Relaxed point defects in ZnBeSi2N4 (P21)

Each is one defect in a periodic cell, named by the atoms that it adds and removes. Nearby atoms may have rearranged, and its site needn't be the most stable one. Unless it was free, the lattice is the bulk crystal's, which may come from another functional.

Be in place of one N atom (Be17N63Si32Zn16, charge -3), loosely relaxed in r2SCAN:
128
Lattice="6.0141 9.6824 -0.0026 -6.0141 9.6824 0.0026 5.974 0 10.2421" pbc="T T T"
Zn -2.23 4.834 0.446
Si 0.705 4.839 0.41
Si -5.293 9.69 0.431
Si 0.678 9.664 0.418
Zn 3.784 9.677 0.437
Zn -2.23 14.45 0.419
Si 0.709 14.508 0.402
N 0.512 1.71 0.483
N 0.575 6.579 0.485
N -2.105 6.832 0.528
N 3.899 6.838 0.505
Zn -2.208 9.957 0.452
N 0.548 11.401 0.548
N 3.868 11.692 0.496
N 0.595 16.259 0.478
Be -0.876 11.342 1.597
Si -2.662 12.209 1.669
Be 0.715 2.361 2.095
N 0.751 4.242 2.066
Be 0.737 7.242 2.088
N 0.82 9.015 2.057
N 6.8 9.041 2.065
N 0.812 13.891 2.053
Be 0.74 16.913 2.088
Si 3.773 7.239 2.177
Si -2.233 7.261 2.204
Be 0.896 12.101 2.192
Si 3.816 12.088 2.174
N 3.65 4.248 2.381
N 3.733 8.988 2.358
N 3.73 13.832 2.359
N -2.3 8.944 2.471
N 2.144 1.738 2.846
N 2.237 6.62 2.777
N 2.351 11.403 2.787
N 2.264 16.236 2.762
Si 2.172 4.873 2.94
Si -3.802 9.692 2.949
Si 2.215 9.663 2.935
Si 2.208 14.506 2.926
Be -0.75 4.817 3.02
Be 5.273 9.644 3.014
Be -0.828 14.444 3.005
N -0.807 6.627 3.069
N 5.194 6.636 3.052
Be -0.682 9.612 3.076
N 5.207 11.48 3.055
N -0.403 11.317 3.157
N 2.068 4.445 4.614
N 5.4 8.998 4.645
N 8.089 9.242 4.621
N 2.087 9.268 4.616
N -0.614 13.812 4.626
N 5.401 13.842 4.643
N 2.078 14.088 4.597
Zn 2.241 2.436 4.657
Si -0.738 7.248 4.707
Zn 2.197 7.265 4.69
Si 5.271 7.258 4.686
N -0.591 8.969 4.7
Si -0.67 12.051 4.66
Zn 2.214 12.076 4.706
Si 5.287 12.098 4.697
Zn 2.205 16.938 4.664
Zn 3.773 4.82 5.539
Zn -2.248 9.676 5.546
Si 6.715 9.688 5.541
Si 0.685 14.505 5.524
N 3.926 1.989 5.607
Si 0.695 4.837 5.555
N 0.57 6.574 5.613
N 6.578 6.566 5.58
N 3.89 6.836 5.633
Si 0.712 9.686 5.576
Zn 3.775 9.689 5.575
N 6.603 11.422 5.58
N 3.904 11.688 5.642
Zn 3.76 14.501 5.561
N 3.887 16.508 5.63
N 0.596 11.42 5.677
N 6.773 4.221 7.165
Be 0.716 7.234 7.229
Be 6.735 7.236 7.199
N 0.782 9.047 7.21
N 6.792 9.049 7.171
Be 0.741 12.063 7.246
Be 6.713 12.053 7.21
N 6.79 13.904 7.177
Si 3.779 2.396 7.283
Si 3.768 7.246 7.308
Si 3.802 12.083 7.348
Si 3.768 16.94 7.295
N 3.701 4.141 7.46
N 3.701 8.987 7.477
N 9.721 8.998 7.471
N 3.693 13.846 7.461
N 8.263 6.595 7.848
N 2.257 6.566 7.889
N 2.254 11.407 7.876
N 8.28 11.41 7.872
Si 2.175 14.528 8.034
Si 2.188 4.819 8.053
Be 5.235 4.8 8.141
Si 2.199 9.68 8.087
Si 8.2 9.669 8.052
N 5.297 11.485 8.08
Be 5.242 14.504 8.145
N 5.181 1.789 8.174
N 5.176 6.612 8.171
Be -0.77 9.645 8.158
Be 5.253 9.676 8.151
N 5.184 16.337 8.166
N 8.027 4.514 9.674
N 5.412 8.949 9.709
N 2.077 9.251 9.75
N 8.073 9.268 9.722
N 5.411 13.9 9.702
N 8.089 14.097 9.72
Si 5.239 2.405 9.816
N 5.362 4.149 9.759
Zn 8.182 7.243 9.79
Zn 2.195 7.271 9.818
Si 5.248 7.258 9.816
Si 4.963 12.108 9.823
Zn 8.114 12.09 9.804
Si 5.251 16.931 9.822
N 5.383 18.669 9.766
Zn 2.398 12.128 9.865

Be in place of one N atom (Be17N63Si32Zn16, charge +2, atomic moments summing to 0.6 μB), loosely relaxed in r2SCAN:
128
Lattice="6.0141 9.6824 -0.0026 -6.0141 9.6824 0.0026 5.974 0 10.2421" pbc="T T T"
Si 0.73 9.632 0.306
Si 0.72 4.839 0.41
Zn -2.218 4.853 0.421
Si -5.288 9.706 0.417
Zn 3.817 9.683 0.43
Zn -2.225 14.529 0.439
Si 0.727 14.567 0.384
N 0.651 1.768 0.453
N 0.583 6.598 0.466
N 3.916 6.849 0.497
N -2.113 6.857 0.516
Zn -2.228 9.849 0.5
N 0.439 11.425 0.548
N 3.934 11.692 0.494
N 0.601 16.288 0.456
Be 1.189 12.361 1.838
N 6.748 9.054 2.05
N 0.761 9.221 2.013
Be -0.085 10.731 2.007
N 0.844 13.945 2.024
Be 0.711 2.4 2.086
N 0.774 4.228 2.056
Be 0.691 7.144 2.103
Be 0.716 16.914 2.083
Si -2.246 7.25 2.182
Si 3.779 7.245 2.168
Si -2.329 11.996 2.237
Si 3.853 12.123 2.163
N 3.711 4.072 2.325
N 3.701 8.995 2.336
N 3.741 13.86 2.343
N -2.376 8.985 2.393
N 2.26 6.565 2.738
N 2.299 11.462 2.709
N 2.165 1.711 2.802
N 2.263 16.274 2.766
Si 2.196 4.81 2.924
Si 2.225 9.701 2.918
Si 2.242 14.552 2.944
Be -0.745 4.816 3.021
N 5.191 6.616 3.04
Si -3.907 9.646 2.96
Be 5.24 9.646 3.013
N 5.218 11.482 3.04
Be -0.772 14.467 3.022
N -0.808 6.666 3.054
N -0.969 11.328 3.197
Be -1.158 9.58 3.349
N 2.088 4.414 4.595
N 5.379 8.994 4.629
N 8.066 9.25 4.622
N 2.049 9.274 4.57
N -0.618 13.814 4.626
N 5.404 13.846 4.632
N 2.077 14.103 4.593
Zn 2.186 2.42 4.711
Si -0.751 7.227 4.726
Zn 2.198 7.254 4.659
Si 5.261 7.251 4.685
N -0.658 8.966 4.745
Zn 2.187 12.109 4.67
Si 5.276 12.107 4.683
Zn 2.193 16.933 4.692
Si -0.757 12.093 4.771
Si 0.703 4.837 5.539
Zn 3.746 9.672 5.546
Si 6.677 9.675 5.548
Si 0.692 14.517 5.537
Zn 3.764 4.837 5.561
N 0.578 6.575 5.597
N 6.57 6.57 5.588
N 3.875 6.837 5.622
Zn -2.308 9.675 5.629
Si 0.694 9.676 5.566
N 0.574 11.413 5.607
N 6.57 11.415 5.591
N 3.876 11.68 5.593
Zn 3.764 14.502 5.56
N 3.872 16.495 5.637
N 3.865 1.991 5.664
N 6.78 4.213 7.175
Be 0.721 7.232 7.218
Be 6.719 7.216 7.209
N 0.785 9.06 7.2
N 6.764 9.053 7.186
Be 0.724 12.08 7.229
Be 6.725 12.077 7.197
N 6.784 13.903 7.176
Si 3.769 2.419 7.323
Si 3.76 7.252 7.295
Si 3.767 12.091 7.265
Si 3.761 16.919 7.305
N 3.701 4.16 7.478
N 3.701 8.997 7.459
N 9.712 8.984 7.486
N 3.707 13.832 7.469
N 2.249 6.584 7.892
N 8.259 6.564 7.883
N 2.267 11.421 7.875
N 8.26 11.415 7.888
Si 2.186 4.841 8.042
Si 8.198 9.666 8.022
Be 5.238 4.82 8.135
Be 5.229 9.646 8.099
Be -0.768 9.659 8.143
Si 2.203 9.684 8.057
N 5.23 11.476 8.094
Si 2.187 14.498 8.052
Be 5.234 14.511 8.116
N 5.196 1.803 8.17
N 5.182 6.649 8.17
N 5.188 16.327 8.166
N 8.088 4.401 9.731
N 8.098 9.274 9.699
Zn 8.23 12.103 9.745
Si 5.115 12.152 9.705
N 8.076 14.09 9.715
N 5.401 18.699 9.749
Si 5.299 2.435 9.798
N 5.385 4.174 9.75
Zn 8.205 7.236 9.785
Zn 2.196 7.301 9.793
Si 5.23 7.265 9.807
N 5.332 9.03 9.751
N 2.108 9.312 9.755
Zn 2.388 12.077 9.825
N 5.38 13.866 9.76
Si 5.261 16.96 9.799

Be in place of one N atom (Be17N63Si32Zn16, charge +4, atomic moments summing to 0.5 μB), loosely relaxed in r2SCAN:
128
Lattice="6.0141 9.6824 -0.0026 -6.0141 9.6824 0.0026 5.974 0 10.2421" pbc="T T T"
Si -5.253 9.042 0.345
Zn -2.213 4.863 0.44
Si 0.723 4.873 0.435
Zn 3.754 9.589 0.396
Zn -2.203 9.706 0.44
Si 0.704 9.693 0.418
Zn -2.251 14.492 0.433
Si 0.73 14.503 0.4
N 0.589 6.598 0.482
N 3.879 6.813 0.505
N -2.097 6.852 0.518
N 0.584 11.442 0.475
N -2.144 11.708 0.508
N 0.588 16.325 0.453
N 4.378 11.515 0.681
Be 5.647 10.83 1.65
N 6.645 9.442 1.98
N 0.794 4.298 2.102
Be 0.717 7.263 2.096
N 0.777 9.085 2.057
Be 0.719 12.083 2.085
N 0.785 13.948 2.056
Si 3.77 7.237 2.172
Si -2.261 7.281 2.182
Si -2.211 12.147 2.182
Si 3.805 12.164 2.231
Be 0.655 16.478 2.159
N -2.375 9.033 2.329
N 3.727 8.99 2.346
N 3.728 13.868 2.336
N 3.728 4.197 2.359
Be 0.872 2.739 2.601
N 2.319 11.429 2.708
N 2.259 1.841 2.78
N 2.266 6.622 2.774
N 2.234 16.26 2.751
Si 2.197 9.677 2.922
Si -3.825 9.781 2.933
Si 2.212 14.512 2.949
Si 2.242 4.906 2.963
N 5.207 6.644 3.05
N -0.842 6.674 3.046
Be -0.765 9.678 3.019
N -0.806 11.504 3.036
Be -0.776 14.47 3.044
Be -0.775 4.888 3.05
Be 5.166 9.429 3.144
N 5.289 11.568 3.082
N 2.081 4.442 4.611
N -0.63 9.019 4.623
N 2.081 9.285 4.589
N 8.053 9.293 4.558
N -0.611 13.845 4.641
N 5.399 13.858 4.648
N 2.088 14.092 4.601
Si 5.275 7.231 4.725
Si -0.757 7.282 4.689
Zn 2.196 7.285 4.693
N 5.39 8.974 4.684
Si -0.73 12.109 4.687
Zn 2.207 12.095 4.673
Zn 2.185 16.966 4.672
Zn 2.231 2.458 4.775
Si 5.288 12.135 4.783
Zn -2.266 9.668 5.544
Si 0.686 9.687 5.521
Si 0.703 14.515 5.544
N 3.907 1.987 5.63
Zn 3.777 4.834 5.567
Si 0.695 4.867 5.552
N 0.557 6.598 5.584
N 6.594 6.571 5.597
N 3.881 6.828 5.626
Zn 3.746 9.673 5.573
Si 6.705 9.686 5.56
N 0.581 11.426 5.576
N 6.599 11.428 5.624
N 3.886 11.672 5.631
Zn 3.755 14.529 5.575
N 3.866 16.53 5.607
N 6.775 4.21 7.181
Be 0.707 7.227 7.186
Be 6.728 7.225 7.216
N 0.754 9.051 7.168
N 6.784 9.061 7.185
Be 0.737 12.075 7.173
Be 6.72 12.084 7.234
N 6.781 13.898 7.183
Si 3.778 2.413 7.287
Si 3.773 7.248 7.291
Si 3.761 12.088 7.31
Si 3.74 16.92 7.275
N 3.718 4.148 7.479
N 3.697 8.99 7.47
N 9.71 8.985 7.456
N 3.688 13.823 7.482
N 2.247 6.559 7.857
N 8.254 6.563 7.885
N 2.24 11.401 7.889
N 8.296 11.417 7.899
Si 2.195 4.814 8.031
Si 2.179 9.658 8.008
Si 8.205 9.665 8.039
N 5.218 1.776 8.137
Be 5.248 4.841 8.106
Be -0.77 9.621 8.079
Be 5.235 9.656 8.141
Si 2.175 14.502 8.053
Be 5.226 14.476 8.116
N 5.162 16.279 8.13
N 5.186 6.646 8.172
N 5.184 11.487 8.176
Si 5.342 2.497 9.681
N 8.05 4.386 9.736
Zn 2.274 7.143 9.727
N 2.089 9.257 9.709
N 8.07 9.281 9.722
Zn 8.141 12.094 9.745
N 8.106 14.085 9.728
Si 5.167 16.848 9.748
N 5.337 18.6 9.693
N 5.38 4.196 9.759
Si 5.261 7.276 9.809
Zn 8.17 7.257 9.776
N 5.376 9.014 9.758
Zn 2.132 12.069 9.781
Si 5.234 12.116 9.807
N 5.381 13.863 9.759

Be in place of one N atom (Be17N63Si32Zn16, charge -2, atomic moments summing to 0.6 μB), loosely relaxed in r2SCAN:
128
Lattice="6.0141 9.6824 -0.0026 -6.0141 9.6824 0.0026 5.974 0 10.2421" pbc="T T T"
Zn -2.244 4.83 0.442
Si 0.696 4.845 0.408
Si 0.684 9.65 0.414
Si -5.284 9.69 0.424
Zn 3.79 9.675 0.44
Zn -2.18 9.886 0.45
Zn -2.253 14.515 0.402
Si 0.692 14.494 0.412
N 0.563 1.732 0.454
N 0.574 6.581 0.485
N -2.108 6.826 0.522
N 3.894 6.86 0.504
N 3.89 11.688 0.499
N 0.585 16.247 0.476
N 0.513 11.397 0.551
Be -0.843 11.299 1.643
Si -2.573 12.276 1.659
Be 0.724 2.378 2.081
N 0.758 4.239 2.06
Be 0.738 7.242 2.091
N 0.822 9.018 2.056
N 6.807 9.051 2.057
N 0.809 13.89 2.063
Be 0.738 16.909 2.088
Si 3.773 7.248 2.18
Si -2.228 7.255 2.195
Be 0.903 12.113 2.214
Si 3.826 12.092 2.176
N 3.652 4.262 2.364
N -2.286 8.955 2.43
N 3.737 8.994 2.36
N 3.731 13.835 2.358
N 2.205 1.75 2.753
N 2.239 6.62 2.778
N 2.355 11.405 2.781
N 2.267 16.243 2.76
Si 2.167 4.878 2.942
Si -3.786 9.693 2.924
Si 2.22 9.664 2.936
Si 2.211 14.51 2.931
Be -0.755 4.817 3.022
N 5.194 6.638 3.05
Be 5.278 9.646 3.015
N 5.227 11.483 3.048
Be -0.818 14.458 3.012
N -0.808 6.628 3.069
Be -0.67 9.592 3.099
N -0.398 11.304 3.179
Zn 2.249 2.423 4.619
N 2.066 4.434 4.611
N 5.406 9 4.642
N 2.087 9.271 4.615
N 8.097 9.263 4.599
N -0.617 13.813 4.627
N 5.397 13.842 4.643
N 2.079 14.089 4.599
Si -0.737 7.241 4.712
Zn 2.195 7.266 4.693
Si 5.272 7.26 4.685
N -0.591 8.963 4.705
Si -0.67 12.053 4.677
Zn 2.213 12.079 4.703
Si 5.291 12.1 4.693
Zn 2.204 16.945 4.663
Zn 3.769 4.82 5.543
Si 6.722 9.692 5.534
Si 0.685 14.51 5.524
N 3.92 1.989 5.608
Si 0.692 4.831 5.556
N 0.571 6.568 5.617
N 6.58 6.571 5.579
N 3.889 6.836 5.63
Zn -2.245 9.674 5.552
Si 0.714 9.685 5.579
Zn 3.778 9.68 5.571
N 6.609 11.429 5.581
N 3.907 11.682 5.634
Zn 3.759 14.506 5.563
N 3.884 16.509 5.631
N 0.6 11.42 5.685
N 6.767 4.223 7.165
Be 0.717 7.229 7.231
Be 6.732 7.238 7.196
N 0.783 9.048 7.214
N 6.793 9.055 7.166
Be 0.734 12.067 7.248
Be 6.707 12.062 7.227
N 6.778 13.897 7.185
Si 3.77 2.398 7.284
Si 3.764 7.24 7.306
Si 3.786 12.083 7.324
Si 3.765 16.936 7.299
N 3.692 4.142 7.463
N 3.701 8.984 7.476
N 9.719 8.996 7.474
N 3.686 13.839 7.467
N 2.252 6.562 7.891
N 8.258 6.595 7.855
N 2.257 11.412 7.89
N 8.268 11.415 7.879
Si 2.166 14.529 8.033
Si 2.18 4.815 8.057
Be 5.229 4.804 8.136
Si 2.202 9.675 8.085
Be 5.238 9.669 8.15
Si 8.2 9.674 8.05
N 5.235 11.481 8.132
N 5.179 1.793 8.17
N 5.174 6.613 8.168
Be -0.771 9.65 8.154
Be 5.224 14.483 8.155
N 5.179 16.329 8.174
N 8.019 4.501 9.676
N 5.41 8.944 9.712
N 8.075 9.279 9.724
N 5.369 13.858 9.736
N 8.067 14.085 9.724
Si 5.247 2.414 9.806
N 5.356 4.155 9.757
Si 5.246 7.249 9.811
Zn 2.188 7.262 9.817
Zn 8.174 7.252 9.787
N 2.088 9.25 9.752
Zn 2.345 12.116 9.849
Zn 8.123 12.081 9.816
Si 5.252 16.939 9.821
N 5.39 18.678 9.764
Si 4.956 12.079 9.885

Be in place of one Si atom (Be17N64Si31Zn16, charge -2), loosely relaxed in r2SCAN:
128
Lattice="6.0141 9.6824 -0.0026 -6.0141 9.6824 0.0026 5.974 0 10.2421" pbc="T T T"
Si 0.716 4.843 0.427
Si 0.713 9.676 0.427
Zn 3.798 9.669 0.446
Si 0.717 14.525 0.425
N 0.593 1.735 0.467
Zn -2.226 4.837 0.453
N 0.593 6.584 0.47
N -2.101 6.828 0.515
N 3.915 6.842 0.51
Si -5.301 9.663 0.478
Zn -2.254 9.675 0.525
N 0.594 11.419 0.475
N -2.098 11.693 0.511
N 3.913 11.68 0.512
Zn -2.225 14.514 0.452
N 0.593 16.258 0.464
Be 0.791 2.358 2.105
N 0.783 4.233 2.062
Be 0.732 7.229 2.101
N 6.739 9.037 2.056
N 0.805 9.053 2.059
Be 0.721 12.069 2.101
N 0.789 13.902 2.062
Be 0.757 16.99 2.087
Si -2.225 7.305 2.193
Si 3.79 7.25 2.188
Si -2.27 12.075 2.2
Si 3.796 12.083 2.19
N 3.732 4.166 2.353
N -2.25 8.997 2.369
N 3.717 8.989 2.355
N 3.721 13.83 2.358
N 2.256 1.769 2.741
N 2.273 6.57 2.764
N 2.272 11.412 2.763
N 2.279 16.255 2.751
Si 2.209 4.818 2.937
Be -3.808 9.69 2.948
Si 2.211 9.664 2.933
Si 2.209 14.526 2.931
Be -0.754 4.816 3.025
Be -0.82 9.641 3.022
Be 5.343 9.618 2.991
Be -0.767 14.501 3.027
N -0.799 6.627 3.06
N 5.193 6.631 3.067
N -0.805 11.492 3.055
N 5.205 11.483 3.059
Zn 2.204 2.34 4.617
N 2.082 4.413 4.611
N 2.083 9.262 4.61
N 8.097 9.285 4.612
N -0.61 13.845 4.647
N 5.398 13.84 4.646
N 2.081 14.098 4.603
Zn 2.2 17.023 4.632
Si -0.741 7.26 4.693
Zn 2.208 7.253 4.675
Si 5.28 7.267 4.697
N -0.609 8.996 4.658
N 5.394 9 4.652
Si -0.74 12.102 4.692
Zn 2.206 12.095 4.673
Si 5.282 12.095 4.694
Si 0.701 4.833 5.542
Zn -2.281 9.677 5.516
Si 0.695 9.679 5.546
Si 6.742 9.675 5.521
Si 0.701 14.53 5.541
N 3.897 2.012 5.636
Zn 3.763 4.827 5.561
N 0.572 6.576 5.6
N 6.591 6.58 5.594
N 3.892 6.837 5.64
Zn 3.776 9.676 5.559
N 0.575 11.421 5.598
N 6.577 11.425 5.609
N 3.888 11.684 5.635
Zn 3.763 14.522 5.557
N 3.886 16.515 5.626
N 6.784 4.221 7.183
Be 0.714 7.233 7.214
Be 6.734 7.244 7.204
N 0.772 9.061 7.188
N 6.765 9.065 7.197
Be 0.717 12.072 7.214
Be 6.733 12.069 7.204
N 6.781 13.904 7.187
Si 3.767 2.409 7.3
Si 3.765 7.252 7.308
Si 3.767 12.091 7.306
Si 3.766 16.939 7.292
N 3.699 4.155 7.486
N 3.697 8.995 7.482
N 9.714 8.995 7.476
N 3.699 13.837 7.481
N 2.25 6.573 7.886
N 8.268 6.576 7.88
N 2.251 11.415 7.884
N 8.269 11.415 7.882
Si 8.196 9.667 8.048
Si 2.184 4.83 8.063
Be -0.783 9.65 8.149
Si 2.185 9.669 8.073
Si 2.185 14.515 8.06
Be 5.237 14.497 8.148
N 5.186 1.802 8.175
Be 5.232 4.814 8.152
N 5.183 6.641 8.179
Be 5.242 9.648 8.153
N 5.184 11.483 8.177
N 5.182 16.322 8.171
N 8.075 4.422 9.727
N 2.058 9.265 9.738
N 8.077 9.266 9.726
N 8.077 14.097 9.729
N 5.381 18.688 9.743
Si 5.262 2.414 9.821
N 5.381 4.159 9.765
Zn 2.19 7.268 9.813
Si 5.249 7.268 9.823
Zn 8.203 7.26 9.798
N 5.373 9.004 9.769
Zn 2.187 12.087 9.813
Si 5.254 12.099 9.821
Zn 8.203 12.092 9.799
N 5.383 13.842 9.762
Si 5.26 16.953 9.815

Be in place of one Si atom (Be17N64Si31Zn16, charge -1, atomic moments summing to 0.8 μB), loosely relaxed in r2SCAN:
128
Lattice="6.0141 9.6824 -0.0026 -6.0141 9.6824 0.0026 5.974 0 10.2421" pbc="T T T"
Si 0.714 4.841 0.425
Si 0.714 9.677 0.425
Zn 3.792 9.671 0.447
Zn -2.226 14.513 0.448
Si 0.718 14.525 0.426
N 0.596 1.743 0.47
Zn -2.227 4.838 0.45
N 0.594 6.582 0.472
N -2.102 6.832 0.518
N 3.915 6.84 0.512
Si -5.287 9.682 0.465
Zn -2.241 9.672 0.511
N 0.595 11.419 0.473
N -2.101 11.688 0.508
N 3.912 11.679 0.51
N 0.596 16.263 0.472
Be 0.773 2.371 2.107
N 0.781 4.232 2.065
Be 0.735 7.231 2.097
N 6.723 9.038 2.065
N 0.802 9.055 2.06
Be 0.728 12.071 2.097
N 0.789 13.903 2.064
Be 0.759 16.962 2.104
Si 3.789 7.25 2.187
Si -2.221 7.3 2.194
Si -2.254 12.081 2.189
Si 3.793 12.089 2.186
N 3.728 4.163 2.356
N -2.246 9.001 2.37
N 3.717 8.99 2.358
N 3.72 13.834 2.358
N 2.26 1.759 2.74
N 2.273 6.571 2.763
N 2.273 11.414 2.76
N 2.28 16.261 2.763
Si 2.207 4.823 2.935
Si 2.208 9.668 2.934
Si 2.209 14.524 2.933
Be -0.755 4.815 3.024
Be -0.793 9.643 3.009
Be 5.318 9.637 3.004
Be -3.719 9.727 2.956
N -0.802 11.489 3.048
Be -0.764 14.498 3.027
N -0.8 6.629 3.059
N 5.198 6.631 3.062
N 5.204 11.482 3.056
Zn 2.189 2.367 4.629
N 2.079 4.41 4.609
N 5.395 8.996 4.647
N 2.082 9.26 4.609
N 8.082 9.264 4.619
N 5.396 13.841 4.646
N 2.079 14.1 4.604
Zn 2.207 16.999 4.649
Si -0.738 7.257 4.691
Zn 2.207 7.253 4.675
Si 5.279 7.259 4.696
N -0.611 8.996 4.654
Si -0.74 12.099 4.684
Zn 2.204 12.095 4.672
Si 5.274 12.099 4.69
N -0.616 13.841 4.65
Si 0.697 4.835 5.544
Zn -2.259 9.671 5.526
Si 0.697 9.681 5.546
Si 6.711 9.681 5.537
Si 0.697 14.528 5.542
N 3.885 1.991 5.621
Zn 3.76 4.832 5.56
N 0.572 6.577 5.601
N 6.592 6.582 5.594
N 3.891 6.838 5.638
Zn 3.768 9.675 5.564
N 0.569 11.422 5.596
N 6.576 11.424 5.602
N 3.887 11.682 5.634
Zn 3.762 14.519 5.56
N 3.889 16.518 5.628
N 6.781 4.22 7.182
Be 0.716 7.233 7.217
Be 6.731 7.237 7.209
N 0.768 9.062 7.19
N 6.768 9.062 7.194
Be 0.716 12.074 7.214
Be 6.727 12.073 7.21
N 6.779 13.903 7.186
Si 3.761 2.403 7.297
Si 3.765 7.249 7.308
Si 3.765 12.09 7.305
Si 3.765 16.931 7.298
N 3.698 4.147 7.477
N 3.695 8.993 7.483
N 9.71 8.995 7.465
N 3.699 13.835 7.48
N 2.25 6.573 7.887
N 8.267 6.574 7.881
N 2.249 11.417 7.882
N 8.263 11.414 7.878
Si 2.185 4.829 8.059
Be 5.233 4.812 8.149
Be -0.772 9.657 8.148
Si 2.184 9.673 8.072
Si 8.192 9.669 8.051
Si 2.184 14.512 8.059
Be 5.235 14.494 8.149
N 5.184 1.8 8.171
N 5.183 6.639 8.18
Be 5.228 9.653 8.155
N 5.185 11.483 8.176
N 5.185 16.325 8.175
N 8.074 4.422 9.726
N 2.064 9.265 9.74
N 8.077 9.262 9.724
N 8.076 14.099 9.726
Si 5.26 2.417 9.819
N 5.379 4.159 9.762
Zn 2.192 7.264 9.81
Si 5.252 7.266 9.823
Zn 8.203 7.256 9.799
N 5.377 9.003 9.765
Zn 2.188 12.092 9.805
Si 5.255 12.1 9.821
Zn 8.203 12.093 9.798
N 5.384 13.843 9.764
Si 5.261 16.949 9.82
N 5.384 18.688 9.76

Si in place of one N atom (Be16N63Si33Zn16, charge +1), loosely relaxed in r2SCAN:
128
Lattice="6.0141 9.6824 -0.0026 -6.0141 9.6824 0.0026 5.974 0 10.2421" pbc="T T T"
Zn -2.232 4.833 0.445
Si 0.705 4.843 0.42
Si 0.736 9.647 0.405
Si -5.301 9.68 0.425
Zn -2.231 9.704 0.44
Zn 3.796 9.673 0.445
N -2.196 11.723 0.386
Si 0.711 14.533 0.411
Zn -2.234 14.556 0.407
N 0.571 1.738 0.48
N 0.592 6.576 0.463
N -2.108 6.828 0.509
N 3.911 6.859 0.512
N 0.581 11.414 0.472
N 3.901 11.687 0.516
N 0.586 16.26 0.483
Be 1.166 12.191 1.837
Be 0.819 7.195 2.043
N 0.892 8.939 2.005
Si -2.449 12.175 2.034
N 0.83 13.851 2.045
Be 0.68 2.385 2.102
N 0.759 4.239 2.07
N 6.795 9.044 2.058
Be 0.724 16.909 2.096
Si -2.26 7.216 2.174
Si 3.797 7.25 2.186
Si 3.846 12.097 2.189
N 3.661 4.21 2.311
N -2.309 8.958 2.343
N 3.755 8.993 2.364
N 3.732 13.837 2.369
N 2.166 1.736 2.731
N 2.332 11.406 2.74
N 2.277 6.589 2.776
N 2.251 16.24 2.766
Si 2.172 4.859 2.943
Be -0.602 9.13 2.937
Si -3.824 9.665 2.928
Si 2.243 9.651 2.927
Be -0.751 4.815 3.03
Be 5.274 9.647 3.027
Si -0.712 11.246 2.954
Si 2.219 14.508 2.959
N 5.207 6.628 3.063
N -0.821 6.668 3.063
N 5.231 11.485 3.058
Be -0.829 14.5 3.072
N 2.079 4.423 4.608
N 5.409 9.009 4.641
N 2.078 9.293 4.601
N 8.109 9.277 4.599
N 5.398 13.851 4.645
N 2.068 14.099 4.62
Zn 2.217 2.419 4.666
N 5.382 4.242 4.708
Si -0.744 7.225 4.732
Zn 2.199 7.279 4.688
Si 5.28 7.272 4.704
N -0.595 8.967 4.659
Zn 2.184 12.09 4.685
Si 5.284 12.11 4.702
Zn 2.214 16.955 4.68
Si -0.715 12.21 4.911
Si 6.718 9.69 5.543
Si 0.698 4.832 5.555
Zn 3.729 4.876 5.602
N 0.58 6.571 5.609
N 6.601 6.616 5.608
N 3.888 6.868 5.639
Zn -2.232 9.689 5.555
Si 0.705 9.699 5.566
Zn 3.775 9.68 5.566
N 6.594 11.429 5.596
N 3.891 11.688 5.625
Zn 3.762 14.505 5.573
Si 0.708 14.569 5.578
N 3.882 16.51 5.644
N 3.865 2.012 5.692
N 0.603 11.44 5.719
N 6.78 4.24 7.204
Be 0.719 7.236 7.225
Be 6.736 7.254 7.22
N 0.768 9.053 7.193
N 6.782 9.07 7.185
Be 6.722 12.075 7.215
N 6.777 13.903 7.193
Si 3.767 7.261 7.314
Be 0.741 12.082 7.271
Si 3.766 12.093 7.3
Si 3.769 16.938 7.312
Si 3.752 2.42 7.351
N 3.695 4.164 7.504
N 3.704 9.003 7.483
N 9.72 9.002 7.463
N 3.698 13.838 7.487
N 2.25 6.581 7.892
N 8.27 6.588 7.888
N 2.26 11.409 7.88
N 8.251 11.418 7.892
Si 8.204 9.671 8.043
Si 2.178 4.841 8.064
Si 2.188 9.67 8.061
Be 5.237 9.659 8.142
Si 2.186 14.528 8.063
Be 5.234 14.501 8.141
N 5.175 1.802 8.197
Be 5.234 4.823 8.157
N 5.187 6.648 8.178
Be -0.778 9.657 8.15
N 5.198 11.485 8.16
N 5.188 16.325 8.179
N 8.064 4.435 9.727
N 2.059 9.262 9.733
N 8.091 9.269 9.714
Zn 2.101 12.121 9.727
N 8.071 14.099 9.732
Si 5.247 2.422 9.822
N 5.37 4.159 9.771
Zn 2.179 7.264 9.803
Si 5.25 7.258 9.817
Zn 8.202 7.259 9.794
N 5.377 9.003 9.773
Si 5.223 12.118 9.789
Zn 8.215 12.1 9.756
N 5.378 13.848 9.767
Si 5.256 16.95 9.816
N 5.38 18.686 9.762
